Relaxed point defects in Cd5ZnO6 (C2/m)

Each is one defect in a periodic cell, named by the atoms that it adds and removes. Nearby atoms may have rearranged, and its site needn't be the most stable one. Unless it was free, the lattice is the bulk crystal's, which may come from another functional.

One interstitial S atom (Cd30O36SZn6, charge +1, atomic moments summing to 0.9 μB), loosely relaxed in r2SCAN:
73
Lattice="-6.6338 -4.9304 -5.349 -6.6338 4.9304 -5.349 3.7695 0 -10.6991" pbc="T T T"
Zn -7.265 -0.525 -18.996
S -8.766 0.586 -17.836
O -6.68 -1.654 -17.425
O -6.562 1.786 -17.296
O -9.735 -0.511 -17.197
Cd -5.777 0.031 -16.108
O -1.946 -3.158 -14.865
O -4.845 -1.536 -14.796
O -4.732 1.469 -14.657
O -1.879 3.281 -14.744
O -7.755 0.014 -14.632
O -2.06 0.01 -14.649
Cd -3.985 -3.054 -13.5
Cd -3.905 3.14 -13.461
Cd -6.668 -1.609 -13.356
Cd -0.995 -1.638 -13.375
Zn -9.505 -0.009 -13.371
Cd -0.987 1.545 -13.379
Zn -3.807 0.062 -13.343
Cd -6.654 1.626 -13.319
O -5.732 -3.372 -12.063
O -8.561 -1.568 -12.091
O -2.959 -1.416 -12.131
O -11.242 -0.007 -12.124
O -5.601 0.005 -12.106
O 0.108 -0.005 -12.128
O -8.611 1.564 -12.074
O -2.894 1.568 -12.055
O -5.786 3.351 -12.042
Cd -7.598 -3.278 -10.689
Cd -4.736 -1.637 -10.699
Cd 0.987 -1.553 -10.659
Cd -7.567 -0.002 -10.71
Cd -1.913 0.011 -10.684
Cd 0.94 1.61 -10.724
Cd -4.746 1.662 -10.681
Cd -7.618 3.273 -10.678
Cd -1.843 3.125 -10.541
Cd -1.836 -3.063 -10.418
O -3.766 -3.346 -9.318
O -6.569 -1.581 -9.344
O -9.521 -0.022 -9.347
O -3.899 0.001 -9.285
O -0.868 1.515 -9.271
O -6.601 1.554 -9.319
O -3.766 3.345 -9.257
O -0.872 -1.479 -9.225
O 1.818 0.007 -9.214
Zn -5.684 0.005 -8.057
Cd -5.686 -3.287 -7.995
Cd -8.445 -1.715 -8.043
Cd -2.872 -1.599 -7.96
Cd -2.854 1.608 -8
Cd -8.531 1.666 -8.031
Cd -5.708 3.272 -8.004
Zn 0.009 0.008 -7.948
O -7.641 -3.426 -6.754
O -4.806 -1.528 -6.762
O -7.511 -0.007 -6.834
O -1.788 0.017 -6.728
O -4.809 1.519 -6.744
O -7.588 3.363 -6.691
Cd -3.783 3.213 -5.467
Cd -3.805 -3.273 -5.365
Cd -6.682 -1.564 -5.42
Cd -6.668 1.606 -5.393
Cd -6.606 -4.91 -5.33
Cd -3.82 -0.01 -5.327
Cd 1.735 0.002 -5.216
O -2.814 -1.558 -3.956
O -2.836 1.604 -4
O -0.171 0.001 -3.887
Zn -1.897 -0.022 -2.655

One interstitial S atom (Cd30O36SZn6, charge +3, atomic moments summing to 0.9 μB), loosely relaxed in r2SCAN:
73
Lattice="-6.6338 -4.9304 -5.349 -6.6338 4.9304 -5.349 3.7695 0 -10.6991" pbc="T T T"
Zn -7.062 0.904 -19.139
S -8.344 -0.653 -18.234
O -7.213 -1.456 -17.503
O -6.658 1.679 -17.381
O -9.288 -0.024 -17.162
Cd -5.778 -0.024 -16.041
Cd -5.659 3.309 -16.024
O -1.923 -3.239 -14.772
O -1.91 3.106 -14.832
O -4.814 -1.633 -14.739
O -4.778 1.489 -14.711
O -7.696 -0.063 -14.64
O -2.191 -0.059 -14.586
Cd -3.827 -3.227 -13.371
Zn -3.863 -0.065 -13.386
Zn -9.496 0.001 -13.362
Cd -1.008 1.478 -13.433
Cd -6.655 1.587 -13.35
Cd -3.98 3.053 -13.397
Cd -6.632 -1.678 -13.299
Cd -0.991 -1.483 -13.327
O -11.275 0.018 -12.079
O -5.5 -0.034 -12.149
O 0.117 0.065 -12.065
O -8.552 1.518 -12.127
O -5.698 -3.427 -12.031
O -8.58 -1.62 -12.049
O -2.875 -1.645 -12.04
O -2.86 1.605 -12.005
O -5.745 3.35 -12.012
Cd -4.722 -1.678 -10.676
Cd -13.226 -0.011 -10.675
Cd -7.545 -0.009 -10.727
Cd -1.902 -0.03 -10.661
Cd -4.742 1.615 -10.683
Cd -7.6 3.259 -10.654
Cd -1.84 -3.198 -10.557
Cd 0.995 1.524 -10.582
Cd -1.962 3.046 -10.319
O -9.452 -0.011 -9.367
O -3.74 -3.388 -9.295
O -6.554 -1.542 -9.321
O -0.833 -1.547 -9.273
O -3.837 0.003 -9.298
O -6.54 1.54 -9.325
O 1.935 -0.062 -9.168
O -0.831 1.449 -9.216
O -3.808 3.388 -9.204
Cd -8.502 -1.657 -8.079
Zn -5.615 -0.025 -8.093
Cd -5.712 -3.286 -8.021
Cd -2.821 -1.632 -8.032
Cd -8.35 1.725 -8.01
Cd -5.691 3.286 -7.961
Zn 0.011 -0.045 -7.923
Cd -2.872 1.575 -7.921
O -4.823 -1.506 -6.787
O -7.683 -3.321 -6.718
O -7.687 -0.035 -6.745
O -1.794 -0.047 -6.703
O -4.853 1.473 -6.741
O -7.64 3.446 -6.723
Cd -3.781 -3.182 -5.568
Cd -6.682 -1.622 -5.408
Cd -6.696 1.534 -5.407
Cd -3.784 3.275 -5.362
Cd -3.787 -0.02 -5.347
Cd -0.953 1.628 -5.327
Cd 1.791 -0.028 -5.228
O -2.9 -1.686 -3.992
O -0.182 -0.01 -3.874
O -2.825 1.543 -3.928
Zn -1.862 0.063 -2.612
